Relaxed surfaces of RhFe3Ge4 (R3)

Miller indices refer to the conventional cell with roughly a = 6.7 Å, c = 8.2 Å. A slab's termination, or an adsorbate's site, needn't be the most stable one. Unless it was free, the lattice is the bulk crystal's, which may come from another functional.

A (01-12) slab (12 Fe, 16 Ge and 4 Rh atoms, net moment 0.8 μB), relaxed in r2SCAN with the first 12 atoms held:
32
Lattice="4.6973 0 0 0.0048 6.7289 0 0 0 27.4712" pbc="T T F"
Rh 4.075 6.71 11.982
Fe 1.719 1.687 12.087
Fe 0.657 4.247 12.809
Ge 3.938 2.3 12.862
Ge 3.088 5.039 13.517
Ge 0.804 6.718 13.954
Ge 1.636 2.796 14.504
Fe 2.962 0.821 14.622
Rh 4.102 3.384 15.374
Fe 1.751 5.09 15.479
Fe 0.684 0.921 16.201
Ge 3.97 5.702 16.254
Ge 0.301 0.942 6.954
Ge 1.742 2.982 7.622
Fe 2.666 0.781 7.874
Rh 4.118 3.217 8.564
Ge 4.098 5.652 8.82
Fe 1.811 5.05 8.909
Fe 0.692 0.869 9.418
Ge 3.091 1.601 10.133
Ge 0.767 3.295 10.568
Fe 2.966 4.178 11.103
Ge 1.622 6.137 11.135
Ge 3.115 1.688 16.925
Ge 0.727 3.36 17.341
Fe 2.903 4.189 17.929
Ge 1.627 6.215 18.139
Rh 4.028 0.018 18.742
Fe 1.725 1.813 18.842
Fe 0.719 4.357 19.564
Ge 4.046 2.302 19.709
Ge 3.12 4.947 20.307

A (01-12) slab (24 Fe, 32 Ge and 8 Rh atoms, net moment 2.5 μB), relaxed in r2SCAN with the first 24 atoms held:
64
Lattice="6.7289 0 0 -0.0067 9.3945 0 0 0 27.9075" pbc="T T F"
Rh 6.71 0.627 11.982
Rh 6.707 5.324 11.982
Fe 1.685 2.979 12.087
Fe 1.682 7.677 12.087
Fe 4.244 4.043 12.809
Fe 4.241 8.741 12.809
Ge 2.299 0.761 12.862
Ge 2.296 5.458 12.862
Ge 5.038 1.613 13.517
Ge 5.035 6.31 13.517
Ge 6.715 3.898 13.954
Ge 6.712 8.595 13.954
Ge 2.794 3.064 14.504
Ge 2.79 7.761 14.504
Fe 0.82 1.736 14.622
Fe 0.816 6.433 14.622
Rh 3.384 0.598 15.374
Rh 3.381 5.295 15.374
Fe 5.088 2.95 15.479
Fe 5.085 7.647 15.479
Fe 0.918 4.014 16.201
Fe 0.915 8.711 16.201
Ge 5.702 0.732 16.254
Ge 5.699 5.429 16.254
Ge 0.931 4.389 6.929
Ge 2.955 2.96 7.644
Ge 2.709 7.791 7.714
Fe 0.72 2.097 7.883
Fe 0.712 6.61 7.92
Ge 5.72 0.421 8.17
Rh 3.327 0.624 8.633
Rh 3.164 5.298 8.585
Ge 5.578 5.265 8.798
Fe 5.052 2.786 8.899
Fe 4.911 7.592 8.859
Fe 0.84 8.741 9.281
Fe 0.824 4.004 9.415
Ge 1.53 1.598 10.099
Ge 1.564 6.32 10.151
Ge 3.279 3.918 10.548
Ge 3.286 8.64 10.579
Ge 6.151 7.811 11.043
Fe 4.154 1.73 11.142
Ge 6.137 3.067 11.135
Fe 4.189 6.435 11.097
Ge 1.689 1.587 16.922
Ge 1.705 6.292 16.947
Ge 3.361 3.946 17.329
Ge 3.299 8.694 17.4
Fe 4.244 1.791 17.926
Fe 4.206 6.511 17.885
Ge 6.236 7.776 17.98
Ge 6.254 3.078 18.15
Rh 0.066 0.648 18.804
Rh 6.711 5.386 18.769
Fe 1.838 2.952 18.856
Fe 1.8 7.638 18.933
Fe 4.362 3.965 19.552
Fe 4.428 8.663 19.58
Ge 2.402 0.667 19.735
Ge 2.284 5.319 19.696
Ge 4.968 1.617 20.339
Ge 4.819 6.266 20.259
Ge 0.058 8.215 20.671

A (10-11) slab (18 Fe, 24 Ge and 6 Rh atoms), relaxed in r2SCAN with the first 16 atoms held:
48
Lattice="6.7289 0 0 0.0768 6.784 0 0 0 27.1577" pbc="T T F"
Fe 0.922 3.345 11.867
Fe 4.324 6.737 11.867
Ge 6.718 1.099 12.003
Ge 3.392 4.491 12.003
Ge 2.797 1.657 12.832
Ge 6.2 5.049 12.832
Fe 5.092 2.633 12.937
Fe 1.765 6.025 12.937
Fe 0.823 1.786 14.159
Fe 4.226 5.178 14.159
Ge 5.042 0.683 14.292
Ge 1.715 4.075 14.292
Ge 2.302 0.035 15.149
Ge 5.705 3.427 15.149
Rh 3.387 2.548 15.291
Rh 6.79 5.94 15.291
Ge 6.375 0.991 7.08
Ge 3.049 4.383 7.08
Fe 0.806 3.149 7.421
Fe 4.208 6.541 7.421
Ge 2.752 1.732 7.866
Ge 6.155 5.124 7.866
Fe 4.991 2.744 8.252
Fe 1.665 6.136 8.252
Fe 0.779 1.691 9.361
Fe 4.182 5.083 9.361
Ge 5.026 0.686 9.585
Ge 1.7 4.078 9.585
Ge 2.314 0.032 10.455
Ge 5.717 3.424 10.455
Rh 3.351 2.516 10.575
Rh 6.754 5.908 10.575
Fe 4.29 0.012 16.612
Fe 0.964 3.404 16.612
Ge 6.72 1.119 16.715
Ge 3.394 4.511 16.715
Ge 2.815 1.704 17.575
Fe 5.133 2.7 17.619
Ge 6.218 5.096 17.575
Fe 1.807 6.092 17.619
Fe 0.783 1.97 18.814
Fe 4.186 5.362 18.814
Ge 5.137 0.875 19.342
Ge 1.811 4.267 19.342
Rh 3.427 2.564 19.805
Rh 0.1 5.956 19.805
Ge 2.294 0.275 19.886
Ge 5.697 3.667 19.886

A (11-20) slab (12 Fe, 16 Ge and 4 Rh atoms, net moment 0.1 μB), relaxed in r2SCAN with the first 11 atoms held:
32
Lattice="4.6973 0 0 -0.0588 6.7842 0 0 0 27.3192" pbc="T T F"
Fe 2.908 4.939 11.922
Fe 0.63 3.358 12.005
Fe 1.724 0.679 12.817
Ge 3.061 2.641 12.789
Ge 3.884 6.681 13.421
Ge 1.582 5.034 13.898
Ge 0.777 2.186 14.462
Rh 4.048 4.157 14.477
Fe 2.939 1.508 15.287
Fe 0.603 6.712 15.369
Ge 3.034 5.995 16.153
Ge 1.797 4.321 7.009
Ge 0.489 2.015 7.566
Rh 4.134 4.236 7.821
Fe 2.745 1.816 8.568
Fe 0.726 6.678 8.672
Ge 3.092 6.182 9.027
Fe 1.72 4.128 9.447
Ge 3.96 3.399 10.077
Ge 1.559 1.649 10.554
Rh 4.01 0.785 11.048
Ge 0.76 5.66 11.118
Fe 1.626 4.134 16.26
Ge 3.875 3.267 16.829
Ge 1.617 1.589 17.208
Rh 4.062 0.767 17.766
Ge 0.684 5.544 18.238
Fe 2.971 5.072 18.68
Fe 0.598 3.142 18.791
Fe 1.743 0.73 19.446
Ge 2.932 2.883 19.709
Ge 4.118 0.674 20.317

A (11-23) slab (30 Fe, 40 Ge and 10 Rh atoms), relaxed in r2SCAN with the first 22 atoms held:
80
Lattice="9.6094 0 0 0.0471 10.5749 0 0 0 23.4668" pbc="T T F"
Fe 2.983 3.312 9.924
Fe 7.788 3.312 9.924
Ge 4.069 8.514 9.967
Ge 8.873 8.514 9.967
Ge 1.671 9.455 11.39
Ge 6.476 9.455 11.39
Fe 1.813 1.367 11.517
Fe 6.617 1.367 11.517
Fe 0.668 4.003 11.461
Fe 5.473 4.003 11.461
Ge 0.777 6.672 11.741
Ge 5.581 6.672 11.741
Ge 3.158 4.881 11.779
Ge 7.963 4.881 11.779
Fe 3.022 7.568 12.034
Fe 7.827 7.568 12.034
Rh 4.214 10.301 11.967
Rh 9.019 10.301 11.967
Ge 4.061 2.196 12.077
Ge 8.865 2.196 12.077
Ge 1.663 3.136 13.5
Ge 6.468 3.136 13.5
Ge 1.728 1.033 7.09
Ge 6.533 1.033 7.09
Ge 0.461 9.054 7.291
Ge 5.266 9.054 7.291
Fe 0.867 6.366 7.44
Fe 5.671 6.366 7.44
Ge 3.28 6.951 7.412
Ge 8.085 6.951 7.412
Ge 4.222 4.275 7.526
Ge 9.027 4.275 7.526
Fe 1.923 3.434 7.65
Fe 6.728 3.434 7.65
Rh 4.202 1.789 7.785
Rh 9.006 1.789 7.785
Fe 2.871 9.52 7.847
Fe 7.675 9.52 7.847
Ge 1.733 5.251 9.349
Ge 6.537 5.251 9.349
Fe 1.778 7.762 9.28
Fe 6.582 7.762 9.28
Fe 0.654 10.38 9.374
Fe 5.459 10.38 9.374
Ge 3.06 0.648 9.616
Ge 7.865 0.648 9.616
Ge 0.711 2.443 9.653
Ge 5.516 2.443 9.653
Rh 4.192 6.061 9.836
Rh 8.997 6.061 9.836
Fe 0.805 8.309 13.627
Fe 5.61 8.309 13.627
Fe 1.83 5.622 13.711
Fe 6.634 5.622 13.711
Ge 0.712 0.376 13.837
Ge 5.516 0.376 13.837
Ge 3.23 9.085 13.899
Ge 8.035 9.085 13.899
Rh 4.138 3.906 14.037
Rh 8.943 3.906 14.037
Fe 2.999 1.213 14.152
Fe 7.804 1.213 14.152
Ge 4.215 6.419 14.196
Ge 9.019 6.419 14.196
Fe 0.475 1.963 15.626
Fe 5.28 1.963 15.626
Fe 1.782 9.784 15.611
Fe 6.587 9.784 15.611
Fe 2.972 5.351 15.958
Fe 7.776 5.351 15.958
Rh 4.148 8.144 16.026
Rh 8.953 8.144 16.026
Ge 2.899 2.673 16.143
Ge 7.704 2.673 16.143
Ge 0.659 4.547 16.145
Ge 5.463 4.547 16.145
Ge 1.69 7.372 16.068
Ge 6.495 7.372 16.068
Ge 4.141 10.559 16.374
Ge 8.946 10.559 16.374

A (3-1-21) slab (30 Fe, 40 Ge and 10 Rh atoms), relaxed in r2SCAN with the first 20 atoms held:
80
Lattice="9.6094 0 0 0.1092 10.6223 0 0 0 23.397" pbc="T T F"
Ge 0.769 1.054 9.925
Ge 5.573 1.054 9.925
Rh 4.237 5.538 11.381
Rh 9.042 5.538 11.381
Ge 3.26 10.619 11.371
Ge 8.064 10.619 11.371
Fe 3.085 8.192 11.492
Fe 7.889 8.192 11.492
Ge 4.092 2.864 11.585
Ge 8.896 2.864 11.585
Ge 1.694 4.566 11.702
Ge 6.499 4.566 11.702
Fe 1.844 1.916 11.904
Fe 6.649 1.916 11.904
Fe 0.769 9.833 11.876
Fe 5.574 9.833 11.876
Ge 0.839 7.416 12.026
Ge 5.644 7.416 12.026
Ge 3.221 6.359 13.472
Ge 8.025 6.359 13.472
Ge 3.261 8.573 7.03
Ge 8.065 8.573 7.03
Ge 4.303 0.729 7.233
Ge 9.108 0.729 7.233
Ge 0.7 5.417 7.249
Ge 5.504 5.417 7.249
Ge 1.83 2.517 7.321
Ge 6.634 2.517 7.321
Rh 4.272 3.339 7.285
Rh 9.076 3.339 7.285
Fe 3.005 6.106 7.471
Fe 7.809 6.106 7.471
Fe 0.799 7.815 7.646
Fe 5.604 7.815 7.646
Fe 1.984 10.554 7.867
Fe 6.789 10.554 7.867
Ge 3.184 4.189 9.209
Ge 7.988 4.189 9.209
Fe 3.025 1.724 9.34
Fe 7.83 1.724 9.34
Rh 4.315 9.768 9.293
Rh 9.12 9.768 9.293
Ge 4.149 7.125 9.467
Ge 8.954 7.125 9.467
Fe 1.829 6.071 9.65
Fe 6.634 6.071 9.65
Ge 1.801 8.799 9.593
Ge 6.605 8.799 9.593
Fe 0.746 3.501 9.729
Fe 5.551 3.501 9.729
Rh 4.127 1.271 13.51
Rh 8.932 1.271 13.51
Fe 3.05 3.923 13.634
Fe 7.855 3.923 13.634
Ge 4.21 9.212 13.68
Ge 9.014 9.212 13.68
Ge 1.646 0.372 13.806
Ge 6.45 0.372 13.806
Fe 0.771 5.662 13.977
Fe 5.575 5.662 13.977
Fe 1.921 8.279 14
Fe 6.726 8.279 14
Ge 0.684 3.186 14.132
Ge 5.489 3.186 14.132
Rh 4.303 7.634 15.537
Rh 9.107 7.634 15.537
Fe 3.052 10.167 15.62
Fe 7.856 10.167 15.62
Ge 3.262 2.016 15.942
Ge 8.067 2.016 15.942
Fe 2.012 4.131 15.875
Fe 6.816 4.131 15.875
Fe 0.781 1.341 15.972
Fe 5.586 1.341 15.972
Ge 4.33 5.03 16.018
Ge 9.135 5.03 16.018
Ge 1.901 6.972 16.089
Ge 6.706 6.972 16.089
Ge 0.696 9.591 16.386
Ge 5.501 9.591 16.386
